Relaxed structures from a DFT study of these cases:
- a 2-atom Bi cluster on bare α-Al2O3(0001)
- a single Bi adatom on bare α-Al2O3(0001)
- a 3-atom Bi cluster on bare α-Al2O3(0001)
- a 4-atom Bi cluster on bare α-Al2O3(0001)
- a 5-atom Bi cluster on bare α-Al2O3(0001)
- a 6-atom Bi cluster on bare α-Al2O3(0001)

They can include metastable forms and reference structures, such as a clean host or a free molecule. Learned potentials proposed many of the starting structures, and made any amorphous part.

A slab (Al56BiO84, net moment 1 μB), relaxed in r2SCAN+rVV10 with the first 35 atoms held:
141
Lattice="12.5758 0 0 -6.2879 10.891 0 0 0 25.3" pbc="T T F"
Al 0.001 0 2
Al 8.085 1.556 2
Al 3.594 3.112 2
Al -0.897 4.668 2
Al 7.187 6.224 2
Al 2.696 7.78 2
Al -1.796 9.336 2
O 11.002 0.59 2.137
O 1.299 1.069 2.137
O 3.871 1.453 2.137
O 6.511 2.146 2.137
O 9.383 2.625 2.137
O -0.621 3.009 2.137
O 2.019 3.702 2.137
O 4.892 4.181 2.137
O 7.464 4.565 2.137
O -2.472 5.258 2.137
O 0.401 5.737 2.137
O 2.972 6.121 2.137
O 5.612 6.814 2.137
O -4.091 7.293 2.137
O -1.519 7.677 2.137
O 1.121 8.369 2.137
O 3.994 8.848 2.137
O 6.565 9.233 2.137
O -3.37 9.925 2.137
O -0.498 10.404 2.137
O 2.074 10.789 2.137
Al 5.39 1.038 3.002
Al 0.899 2.593 3.002
Al 8.984 4.149 3.002
Al 4.492 5.705 3.002
Al 0.001 7.261 3.002
Al -4.49 8.817 3.002
Al 3.594 10.373 3.002
Al 2.696 0.519 3.28
Al 10.78 2.074 3.28
Al 6.288 3.63 3.28
Al 1.798 5.188 3.281
Al -2.692 6.743 3.279
Al 5.39 8.299 3.28
Al 0.899 9.852 3.282
O 4.275 0.061 4.281
O 6.792 0.562 4.28
O 9.594 0.936 4.281
O -0.213 1.618 4.281
O 2.302 2.118 4.281
O 5.101 2.489 4.281
O 7.871 3.173 4.281
O 10.385 3.674 4.281
O 0.613 4.043 4.277
O 3.38 4.727 4.281
O 5.893 5.228 4.279
O 8.694 5.601 4.282
O -1.112 6.285 4.276
O 1.403 6.782 4.28
O 4.204 7.156 4.28
O 6.97 7.842 4.279
O -3.093 8.343 4.277
O -0.288 8.712 4.279
O 2.486 9.4 4.274
O 4.998 9.899 4.28
O -4.78 10.27 4.281
Al 0 0.002 5.178
Al 8.085 1.555 5.178
Al 3.594 3.112 5.18
Al -0.892 4.672 5.159
Al 7.181 6.223 5.172
Al 2.694 7.783 5.175
Al -1.795 9.332 5.174
Al 5.39 1.034 5.581
Al 0.904 2.592 5.581
Al 8.983 4.148 5.58
Al 4.488 5.705 5.581
Al 0.009 7.264 5.607
Al -4.494 8.823 5.574
Al 3.594 10.371 5.58
O 8.377 0.104 6.48
O 11.175 0.477 6.479
O 1.115 0.976 6.48
O 3.883 1.657 6.481
O 6.684 2.03 6.479
O 9.199 2.535 6.48
O -0.61 3.213 6.472
O 2.188 3.589 6.486
O 4.706 4.088 6.482
O 7.476 4.771 6.479
O -2.291 5.153 6.472
O 0.207 5.632 6.473
O 2.984 6.325 6.479
O 5.786 6.696 6.478
O 8.296 7.202 6.469
O -1.523 7.88 6.459
O 1.316 8.267 6.451
O 3.815 8.759 6.479
O 6.58 9.439 6.48
O -3.201 9.801 6.486
O -0.684 10.306 6.474
Al -2.701 6.753 7.411
Al 2.702 0.511 7.477
Al 10.78 2.075 7.471
Al 6.287 3.626 7.477
Al 1.787 5.206 7.489
Al 5.388 8.298 7.475
Al 0.899 9.833 7.472
Al -0.882 4.663 7.72
Al 0.004 0.002 7.759
Al 8.084 1.549 7.758
Al 3.59 3.114 7.76
Al 7.186 6.219 7.753
Al 2.683 7.778 7.752
Al -1.771 9.311 7.758
O 6.966 0.438 8.62
O 9.609 1.145 8.624
O -0.399 1.53 8.621
O 2.477 1.999 8.627
O 5.112 2.69 8.622
O 7.682 3.074 8.628
O -2.011 3.58 8.61
O 0.613 4.256 8.631
O 3.189 4.637 8.629
O 6.07 5.114 8.626
O 8.731 5.802 8.594
O -1.268 6.215 8.632
O 1.557 6.684 8.61
O 4.214 7.365 8.617
O 6.795 7.743 8.619
O -2.908 8.203 8.622
O -0.255 8.887 8.593
O 2.299 9.302 8.629
O 5.173 9.783 8.625
O -4.764 10.475 8.626
O -2.19 10.84 8.622
Al -4.483 8.816 8.738
Al 5.39 1.028 8.756
Al 0.903 2.596 8.759
Al 8.979 4.138 8.797
Al 4.491 5.706 8.756
Al 3.597 10.374 8.752
Al 0.067 7.308 9.171
Bi -1.664 6.17 10.893

A slab (Al56BiO84, net moment 1 μB), relaxed in r2SCAN+rVV10 with the first 35 atoms held:
141
Lattice="12.5758 0 0 -6.2879 10.891 0 0 0 25.3" pbc="T T F"
Al 0.001 0 2
Al 8.085 1.556 2
Al 3.594 3.112 2
Al -0.897 4.668 2
Al 7.187 6.224 2
Al 2.696 7.78 2
Al -1.796 9.336 2
O 11.002 0.59 2.137
O 1.299 1.069 2.137
O 3.871 1.453 2.137
O 6.511 2.146 2.137
O 9.383 2.625 2.137
O -0.621 3.009 2.137
O 2.019 3.702 2.137
O 4.892 4.181 2.137
O 7.464 4.565 2.137
O -2.472 5.258 2.137
O 0.401 5.737 2.137
O 2.972 6.121 2.137
O 5.612 6.814 2.137
O -4.091 7.293 2.137
O -1.519 7.677 2.137
O 1.121 8.369 2.137
O 3.994 8.848 2.137
O 6.565 9.233 2.137
O -3.37 9.925 2.137
O -0.498 10.404 2.137
O 2.074 10.789 2.137
Al 5.39 1.038 3.002
Al 0.899 2.593 3.002
Al 8.984 4.149 3.002
Al 4.492 5.705 3.002
Al 0.001 7.261 3.002
Al -4.49 8.817 3.002
Al 3.594 10.373 3.002
Al 2.695 0.519 3.284
Al 10.781 2.075 3.284
Al 6.288 3.632 3.281
Al 1.799 5.187 3.285
Al -2.693 6.742 3.283
Al 5.389 8.298 3.284
Al 0.899 9.853 3.283
O 4.276 0.061 4.283
O 6.793 0.558 4.28
O 9.597 0.931 4.279
O -0.214 1.619 4.284
O 2.302 2.116 4.283
O 5.103 2.485 4.278
O 7.87 3.173 4.282
O 10.385 3.673 4.282
O 0.611 4.045 4.284
O 3.377 4.73 4.281
O 5.891 5.228 4.275
O 8.696 5.601 4.28
O -1.114 6.287 4.281
O 1.397 6.787 4.277
O 4.207 7.159 4.282
O 6.972 7.845 4.279
O -3.09 8.341 4.282
O -0.289 8.715 4.282
O 2.481 9.397 4.282
O 4.997 9.896 4.284
O -4.779 10.27 4.284
Al 0.001 0.002 5.18
Al 8.091 1.552 5.168
Al 3.597 3.114 5.173
Al -0.898 4.671 5.177
Al 7.181 6.225 5.154
Al 2.693 7.776 5.175
Al -1.797 9.334 5.178
Al 5.387 1.031 5.575
Al 0.901 2.597 5.585
Al 8.987 4.149 5.59
Al 4.485 5.712 5.61
Al 0.002 7.262 5.583
Al -4.492 8.821 5.583
Al 3.597 10.367 5.585
O 8.376 0.104 6.477
O 11.175 0.476 6.484
O 1.116 0.979 6.482
O 3.893 1.662 6.487
O 6.685 2.028 6.466
O 9.2 2.525 6.472
O -0.611 3.218 6.483
O 2.198 3.592 6.477
O 4.717 4.077 6.459
O 7.458 4.777 6.462
O -2.296 5.147 6.474
O 0.215 5.648 6.482
O 2.964 6.341 6.455
O 5.8 6.698 6.473
O 8.306 7.199 6.47
O -1.508 7.884 6.48
O 1.289 8.259 6.48
O 3.813 8.754 6.482
O 6.578 9.435 6.487
O -3.197 9.814 6.481
O -0.683 10.313 6.481
Al 6.288 3.619 7.402
Al 2.698 0.528 7.479
Al 10.78 2.079 7.479
Al 1.813 5.197 7.475
Al -2.693 6.739 7.47
Al 5.38 8.279 7.489
Al 0.902 9.852 7.476
Al 8.093 1.56 7.748
Al 7.188 6.239 7.713
Al 3.603 3.145 7.76
Al -0.897 4.669 7.76
Al 2.705 7.768 7.755
Al -1.799 9.337 7.76
Al 6.288 10.889 7.762
O 6.968 0.459 8.617
O 9.604 1.144 8.628
O -0.396 1.528 8.623
O 2.488 2.018 8.623
O 5.134 2.715 8.619
O 7.684 3.107 8.586
O -2.023 3.566 8.632
O 0.626 4.256 8.621
O 3.213 4.668 8.599
O 6.038 5.128 8.626
O 8.688 5.799 8.604
O -1.304 6.193 8.626
O 1.576 6.675 8.63
O 4.215 7.341 8.616
O 6.791 7.735 8.627
O -2.921 8.224 8.62
O -0.278 8.924 8.625
O 2.297 9.301 8.619
O 5.17 9.778 8.63
O -4.766 10.481 8.628
O -2.196 10.863 8.626
Al 5.389 1.044 8.733
Al -0.001 7.263 8.748
Al 0.906 2.598 8.754
Al -4.494 8.819 8.756
Al 3.594 10.372 8.755
Al 8.988 4.155 8.874
Al 4.427 5.735 9.161
Bi 6.322 4.79 10.868

A slab (Al56BiO84, net moment 1 μB), relaxed in r2SCAN+rVV10 with the first 35 atoms held:
141
Lattice="12.5758 0 0 -6.2879 10.891 0 0 0 25.3" pbc="T T F"
Al 0.001 0 2
Al 8.085 1.556 2
Al 3.594 3.112 2
Al -0.897 4.668 2
Al 7.187 6.224 2
Al 2.696 7.78 2
Al -1.796 9.336 2
O 11.002 0.59 2.137
O 1.299 1.069 2.137
O 3.871 1.453 2.137
O 6.511 2.146 2.137
O 9.383 2.625 2.137
O -0.621 3.009 2.137
O 2.019 3.702 2.137
O 4.892 4.181 2.137
O 7.464 4.565 2.137
O -2.472 5.258 2.137
O 0.401 5.737 2.137
O 2.972 6.121 2.137
O 5.612 6.814 2.137
O -4.091 7.293 2.137
O -1.519 7.677 2.137
O 1.121 8.369 2.137
O 3.994 8.848 2.137
O 6.565 9.233 2.137
O -3.37 9.925 2.137
O -0.498 10.404 2.137
O 2.074 10.789 2.137
Al 5.39 1.038 3.002
Al 0.899 2.593 3.002
Al 8.984 4.149 3.002
Al 4.492 5.705 3.002
Al 0.001 7.261 3.002
Al -4.49 8.817 3.002
Al 3.594 10.373 3.002
Al 2.696 0.519 3.286
Al 10.78 2.074 3.285
Al 6.289 3.63 3.286
Al 1.798 5.188 3.286
Al -2.693 6.743 3.284
Al 5.389 8.299 3.285
Al 0.899 9.853 3.287
O 4.275 0.061 4.284
O 6.793 0.561 4.284
O 9.595 0.935 4.282
O -0.214 1.618 4.282
O 2.302 2.117 4.284
O 5.102 2.489 4.284
O 7.87 3.173 4.283
O 10.385 3.673 4.282
O 0.614 4.044 4.279
O 3.378 4.728 4.284
O 5.891 5.227 4.28
O 8.695 5.602 4.283
O -1.112 6.287 4.277
O 1.403 6.781 4.283
O 4.203 7.157 4.283
O 6.969 7.842 4.281
O -3.093 8.342 4.279
O -0.286 8.714 4.282
O 2.485 9.4 4.277
O 4.998 9.897 4.282
O -4.779 10.27 4.283
Al 0 0.002 5.178
Al 8.087 1.554 5.178
Al 3.595 3.111 5.18
Al -0.892 4.673 5.157
Al 7.181 6.222 5.17
Al 2.693 7.783 5.176
Al -1.796 9.332 5.175
Al 5.392 1.033 5.586
Al 0.903 2.593 5.584
Al 8.982 4.147 5.589
Al 4.486 5.705 5.586
Al 0.01 7.264 5.612
Al -4.494 8.822 5.577
Al 3.595 10.371 5.584
O 8.378 0.103 6.483
O 11.176 0.477 6.481
O 1.116 0.975 6.482
O 3.884 1.657 6.483
O 6.685 2.031 6.483
O 9.199 2.53 6.478
O -0.611 3.212 6.473
O 2.188 3.588 6.489
O 4.706 4.088 6.485
O 7.471 4.774 6.477
O -2.288 5.156 6.468
O 0.207 5.632 6.476
O 2.982 6.325 6.483
O 5.784 6.697 6.48
O 8.295 7.201 6.469
O -1.521 7.88 6.462
O 1.316 8.266 6.456
O 3.815 8.758 6.481
O 6.579 9.439 6.483
O -3.201 9.801 6.488
O -0.682 10.305 6.478
Al -2.703 6.75 7.408
Al 2.703 0.512 7.479
Al 10.778 2.075 7.471
Al 6.291 3.627 7.479
Al 1.786 5.205 7.491
Al 5.387 8.297 7.477
Al 0.9 9.835 7.476
Al -0.884 4.661 7.717
Al 0.003 0.002 7.761
Al 8.086 1.552 7.76
Al 3.592 3.114 7.763
Al 7.186 6.216 7.751
Al 2.682 7.777 7.756
Al -1.771 9.311 7.761
O 6.966 0.441 8.622
O 9.609 1.145 8.627
O -0.399 1.531 8.621
O 2.477 2 8.629
O 5.115 2.69 8.624
O 7.69 3.079 8.632
O -2.015 3.58 8.608
O 0.611 4.256 8.63
O 3.19 4.637 8.631
O 6.071 5.114 8.629
O 8.731 5.798 8.592
O -1.27 6.211 8.632
O 1.557 6.684 8.615
O 4.213 7.364 8.621
O 6.796 7.741 8.619
O -2.909 8.201 8.621
O -0.256 8.888 8.6
O 2.299 9.301 8.632
O 5.173 9.783 8.626
O -4.764 10.475 8.627
O -2.19 10.84 8.624
Al -4.484 8.816 8.736
Al 5.39 1.029 8.758
Al 0.904 2.596 8.757
Al 4.492 5.705 8.759
Al 3.596 10.373 8.754
Al 8.982 4.14 8.853
Al 0.064 7.305 9.167
Bi -1.688 6.139 10.878

A slab (Al56BiO84, net moment 1 μB), relaxed in PBEsol with the first 35 atoms held:
141
Lattice="12.5758 0 0 -6.2879 10.891 0 0 0 25.3" pbc="T T F"
Al 0.001 0 2
Al 8.085 1.556 2
Al 3.594 3.112 2
Al -0.897 4.668 2
Al 7.187 6.224 2
Al 2.696 7.78 2
Al -1.796 9.336 2
O 11.002 0.59 2.137
O 1.299 1.069 2.137
O 3.871 1.453 2.137
O 6.511 2.146 2.137
O 9.383 2.625 2.137
O -0.621 3.009 2.137
O 2.019 3.702 2.137
O 4.892 4.181 2.137
O 7.464 4.565 2.137
O -2.472 5.258 2.137
O 0.401 5.737 2.137
O 2.972 6.121 2.137
O 5.612 6.814 2.137
O -4.091 7.293 2.137
O -1.519 7.677 2.137
O 1.121 8.369 2.137
O 3.994 8.848 2.137
O 6.565 9.233 2.137
O -3.37 9.925 2.137
O -0.498 10.404 2.137
O 2.074 10.789 2.137
Al 5.39 1.038 3.002
Al 0.899 2.593 3.002
Al 8.984 4.149 3.002
Al 4.492 5.705 3.002
Al 0.001 7.261 3.002
Al -4.49 8.817 3.002
Al 3.594 10.373 3.002
Al 2.695 0.519 3.295
Al 10.781 2.076 3.296
Al 6.289 3.631 3.292
Al 1.798 5.187 3.297
Al -2.693 6.742 3.294
Al 5.388 8.298 3.295
Al 0.9 9.852 3.295
O 4.275 0.062 4.293
O 6.793 0.556 4.29
O 9.6 0.93 4.288
O -0.215 1.621 4.295
O 2.302 2.114 4.295
O 5.105 2.485 4.287
O 7.869 3.174 4.291
O 10.385 3.67 4.292
O 0.612 4.046 4.296
O 3.375 4.732 4.29
O 5.889 5.226 4.282
O 8.698 5.602 4.287
O -1.114 6.29 4.29
O 1.396 6.785 4.286
O 4.208 7.16 4.292
O 6.972 7.848 4.287
O -3.09 8.34 4.291
O -0.287 8.716 4.292
O 2.48 9.397 4.293
O 4.997 9.894 4.295
O -4.777 10.271 4.294
Al 0.002 0.002 5.195
Al 8.095 1.551 5.18
Al 3.598 3.116 5.187
Al -0.9 4.673 5.192
Al 7.18 6.224 5.163
Al 2.692 7.774 5.19
Al -1.797 9.333 5.192
Al 5.388 1.03 5.583
Al 0.9 2.599 5.599
Al 8.988 4.149 5.608
Al 4.484 5.713 5.624
Al 0.003 7.262 5.595
Al -4.491 8.82 5.595
Al 3.598 10.365 5.597
O 8.379 0.101 6.498
O 11.172 0.474 6.506
O 1.116 0.982 6.504
O 3.9 1.659 6.514
O 6.682 2.025 6.486
O 9.198 2.522 6.488
O -0.611 3.217 6.508
O 2.196 3.592 6.501
O 4.715 4.077 6.473
O 7.457 4.779 6.473
O -2.293 5.148 6.49
O 0.216 5.651 6.505
O 2.964 6.341 6.475
O 5.8 6.7 6.489
O 8.308 7.201 6.489
O -1.505 7.884 6.5
O 1.287 8.258 6.502
O 3.814 8.754 6.506
O 6.582 9.434 6.509
O -3.2 9.813 6.5
O -0.683 10.318 6.504
Al 6.288 3.623 7.415
Al 2.696 0.528 7.509
Al 10.774 2.083 7.51
Al 1.813 5.198 7.506
Al -2.692 6.736 7.495
Al 5.382 8.276 7.518
Al 0.904 9.851 7.506
Al 7.192 6.239 7.731
Al 12.573 -0.001 7.79
Al 8.095 1.561 7.773
Al 3.604 3.148 7.788
Al -0.904 4.669 7.789
Al 2.708 7.764 7.786
Al -1.8 9.335 7.788
O 6.976 0.455 8.648
O 7.675 3.109 8.613
O 3.21 4.667 8.639
O 6.041 5.123 8.638
O 8.69 5.805 8.632
Al 5.387 1.043 8.685
O 9.603 1.155 8.665
O -0.408 1.527 8.658
O 2.496 2.015 8.657
Al 0.905 2.598 8.737
O 5.14 2.728 8.652
O -2.027 3.564 8.671
O 0.625 4.266 8.656
O -1.314 6.189 8.662
O 1.584 6.668 8.669
Al -0.001 7.262 8.729
O 4.219 7.342 8.655
O 6.783 7.727 8.661
O -2.916 8.216 8.652
Al -4.496 8.82 8.736
O -0.277 8.932 8.659
O 2.29 9.295 8.655
O 5.177 9.77 8.664
Al 3.594 10.372 8.736
O -4.767 10.492 8.663
O -2.208 10.857 8.66
Al 8.981 4.158 8.943
Al 4.436 5.73 9.202
Bi 6.375 4.697 10.846

A slab (Al56BiO84, net moment 1 μB), relaxed in rev-vdW-DF2 with the first 35 atoms held:
141
Lattice="12.5758 0 0 -6.2879 10.891 0 0 0 25.3" pbc="T T F"
Al 0.001 0 2
Al 8.085 1.556 2
Al 3.594 3.112 2
Al -0.897 4.668 2
Al 7.187 6.224 2
Al 2.696 7.78 2
Al -1.796 9.336 2
O 11.002 0.59 2.137
O 1.299 1.069 2.137
O 3.871 1.453 2.137
O 6.511 2.146 2.137
O 9.383 2.625 2.137
O -0.621 3.009 2.137
O 2.019 3.702 2.137
O 4.892 4.181 2.137
O 7.464 4.565 2.137
O -2.472 5.258 2.137
O 0.401 5.737 2.137
O 2.972 6.121 2.137
O 5.612 6.814 2.137
O -4.091 7.293 2.137
O -1.519 7.677 2.137
O 1.121 8.369 2.137
O 3.994 8.848 2.137
O 6.565 9.233 2.137
O -3.37 9.925 2.137
O -0.498 10.404 2.137
O 2.074 10.789 2.137
Al 5.39 1.038 3.002
Al 0.899 2.593 3.002
Al 8.984 4.149 3.002
Al 4.492 5.705 3.002
Al 0.001 7.261 3.002
Al -4.49 8.817 3.002
Al 3.594 10.373 3.002
Al 2.695 0.519 3.303
Al 10.781 2.075 3.304
Al 6.288 3.631 3.301
Al 1.798 5.187 3.305
Al -2.693 6.742 3.303
Al 5.389 8.298 3.303
Al 0.899 9.853 3.303
O 4.274 0.062 4.302
O 6.793 0.556 4.299
O 9.599 0.932 4.298
O -0.216 1.62 4.304
O 2.302 2.114 4.303
O 5.104 2.487 4.297
O 7.868 3.174 4.3
O 10.386 3.671 4.301
O 0.612 4.047 4.303
O 3.376 4.731 4.3
O 5.891 5.226 4.294
O 8.698 5.603 4.298
O -1.115 6.288 4.3
O 1.398 6.785 4.296
O 4.208 7.16 4.302
O 6.97 7.846 4.298
O -3.089 8.339 4.3
O -0.287 8.716 4.301
O 2.479 9.397 4.302
O 4.997 9.895 4.303
O -4.777 10.271 4.303
Al 0.001 0.002 5.205
Al 8.091 1.552 5.192
Al 3.596 3.114 5.198
Al -0.898 4.672 5.203
Al 7.182 6.225 5.179
Al 2.693 7.776 5.201
Al -1.797 9.333 5.202
Al 5.387 1.031 5.607
Al 0.9 2.598 5.618
Al 8.988 4.149 5.623
Al 4.485 5.712 5.638
Al 0.003 7.262 5.616
Al -4.492 8.821 5.616
Al 3.597 10.368 5.618
O 8.373 0.102 6.516
O 11.175 0.48 6.523
O 1.119 0.978 6.52
O 3.891 1.661 6.526
O 6.685 2.029 6.502
O 9.202 2.522 6.508
O -0.614 3.217 6.523
O 2.198 3.595 6.516
O 4.718 4.077 6.499
O 7.456 4.777 6.497
O -2.294 5.151 6.511
O 0.219 5.646 6.522
O 2.964 6.339 6.496
O 5.798 6.7 6.514
O 8.308 7.199 6.507
O -1.511 7.883 6.517
O 1.29 8.262 6.519
O 3.815 8.752 6.521
O 6.575 9.435 6.526
O -3.197 9.818 6.518
O -0.68 10.311 6.519
Al 6.291 3.62 7.441
Al 2.698 0.528 7.521
Al 10.777 2.082 7.524
Al 1.812 5.196 7.52
Al -2.693 6.738 7.512
Al 5.381 8.28 7.534
Al 0.902 9.852 7.519
Al 12.574 -0.001 7.807
Al 8.094 1.56 7.793
Al 3.604 3.144 7.806
Al -0.9 4.67 7.807
Al 7.191 6.237 7.76
Al 2.705 7.769 7.803
Al -1.799 9.336 7.804
O 7.682 3.109 8.639
O 6.973 0.458 8.681
O 9.602 1.151 8.694
O -0.401 1.527 8.688
O 2.493 2.017 8.688
O 5.137 2.72 8.684
O -2.025 3.566 8.697
O 0.625 4.262 8.686
O 3.211 4.666 8.663
O 6.039 5.124 8.683
O 8.691 5.803 8.661
O -1.308 6.191 8.692
O 1.581 6.673 8.696
O 4.217 7.345 8.679
O 6.787 7.731 8.692
O -2.917 8.221 8.683
O -0.278 8.929 8.688
O 2.293 9.299 8.683
O 5.174 9.776 8.694
O -4.767 10.486 8.691
O -2.202 10.859 8.689
Al 5.389 1.042 8.818
Al 0.906 2.598 8.84
Al -0.001 7.263 8.837
Al -4.495 8.819 8.839
Al 3.594 10.373 8.841
Al 8.985 4.159 8.992
Al 4.429 5.736 9.234
Bi 6.351 4.692 10.919

A slab (Al56Bi2O84), relaxed in r2SCAN+rVV10 with the first 35 atoms held:
142
Lattice="12.5758 0 0 -6.2879 10.891 0 0 0 25.3" pbc="T T F"
Al 0.001 0 2
Al 8.085 1.556 2
Al 3.594 3.112 2
Al -0.897 4.668 2
Al 7.187 6.224 2
Al 2.696 7.78 2
Al -1.796 9.336 2
O 11.002 0.59 2.137
O 1.299 1.069 2.137
O 3.871 1.453 2.137
O 6.511 2.146 2.137
O 9.383 2.625 2.137
O -0.621 3.009 2.137
O 2.019 3.702 2.137
O 4.892 4.181 2.137
O 7.464 4.565 2.137
O -2.472 5.258 2.137
O 0.401 5.737 2.137
O 2.972 6.121 2.137
O 5.612 6.814 2.137
O -4.091 7.293 2.137
O -1.519 7.677 2.137
O 1.121 8.369 2.137
O 3.994 8.848 2.137
O 6.565 9.233 2.137
O -3.37 9.925 2.137
O -0.498 10.404 2.137
O 2.074 10.789 2.137
Al 5.39 1.038 3.002
Al 0.899 2.593 3.002
Al 8.984 4.149 3.002
Al 4.492 5.705 3.002
Al 0.001 7.261 3.002
Al -4.49 8.817 3.002
Al 3.594 10.373 3.002
Al 2.696 0.519 3.283
Al 10.783 2.071 3.281
Al 6.283 3.633 3.28
Al 1.801 5.187 3.284
Al -2.691 6.746 3.281
Al 5.388 8.299 3.284
Al 0.898 9.851 3.282
O 4.276 0.06 4.282
O 6.789 0.555 4.277
O 9.592 0.948 4.294
O -0.213 1.621 4.28
O 2.305 2.115 4.281
O 5.107 2.484 4.275
O 7.873 3.17 4.284
O 10.384 3.678 4.286
O 0.618 4.043 4.277
O 3.385 4.729 4.278
O 5.907 5.227 4.286
O 8.688 5.599 4.283
O -1.127 6.273 4.297
O 1.39 6.785 4.275
O 4.21 7.159 4.28
O 6.971 7.85 4.277
O -3.092 8.338 4.279
O -0.293 8.708 4.281
O 2.48 9.403 4.28
O 4.993 9.904 4.281
O -4.777 10.27 4.282
Al 0.002 0.004 5.178
Al 8.067 1.542 5.183
Al 3.603 3.113 5.176
Al -0.875 4.652 5.188
Al 7.18 6.248 5.176
Al 2.692 7.777 5.173
Al -1.8 9.331 5.178
Al 8.976 4.152 5.506
Al 5.383 1.029 5.581
Al 0.915 2.592 5.588
Al 4.487 5.707 5.617
Al -0.004 7.259 5.59
Al -4.493 8.826 5.589
Al 3.599 10.375 5.589
O 2.959 6.344 6.44
O 8.375 0.123 6.477
O 11.181 0.487 6.48
O 1.122 0.972 6.474
O 3.889 1.66 6.481
O 6.685 2.022 6.464
O 9.199 2.599 6.53
O -0.596 3.22 6.467
O 2.208 3.595 6.466
O 4.728 4.072 6.46
O 7.501 4.748 6.515
O -2.372 5.108 6.542
O 0.198 5.635 6.48
O 5.812 6.683 6.479
O 8.296 7.205 6.469
O -1.52 7.88 6.48
O 1.288 8.264 6.472
O 3.812 8.757 6.469
O 6.572 9.44 6.48
O -3.194 9.816 6.477
O -0.681 10.306 6.478
Al 2.701 0.529 7.476
Al 10.815 2.071 7.507
Al 6.266 3.613 7.451
Al 1.832 5.195 7.478
Al -2.708 6.764 7.508
Al 5.377 8.281 7.49
Al 0.901 9.847 7.477
Al 2.711 7.765 7.749
Al 8.08 1.549 7.784
Al 3.606 3.147 7.762
Al -0.863 4.663 7.793
Al 7.164 6.248 7.764
Al -1.797 9.338 7.758
Al -6.281 10.883 7.757
Al 9.023 4.152 8.191
O 6.959 0.447 8.633
O 9.61 1.129 8.62
O -0.372 1.518 8.632
O 2.495 2.016 8.623
O 5.126 2.7 8.628
O 7.687 3.117 8.571
O -2.002 3.551 8.598
O 0.656 4.25 8.632
O 3.236 4.679 8.571
O 8.685 5.794 8.594
O -1.292 6.2 8.62
O 1.577 6.675 8.619
O 4.224 7.331 8.576
O 6.788 7.759 8.639
O -2.92 8.239 8.636
O -0.278 8.922 8.625
O 2.298 9.299 8.613
O 5.172 9.781 8.626
O -4.761 10.484 8.626
O -2.198 10.858 8.625
O 6.033 5.136 8.697
Al 5.383 1.036 8.768
Al 0.921 2.593 8.799
Al 0.007 7.266 8.781
Al -4.493 8.829 8.795
Al 3.597 10.362 8.782
Al 4.414 5.749 9.242
Bi 6.789 4.658 10.9
Bi 4.498 5.659 12.023
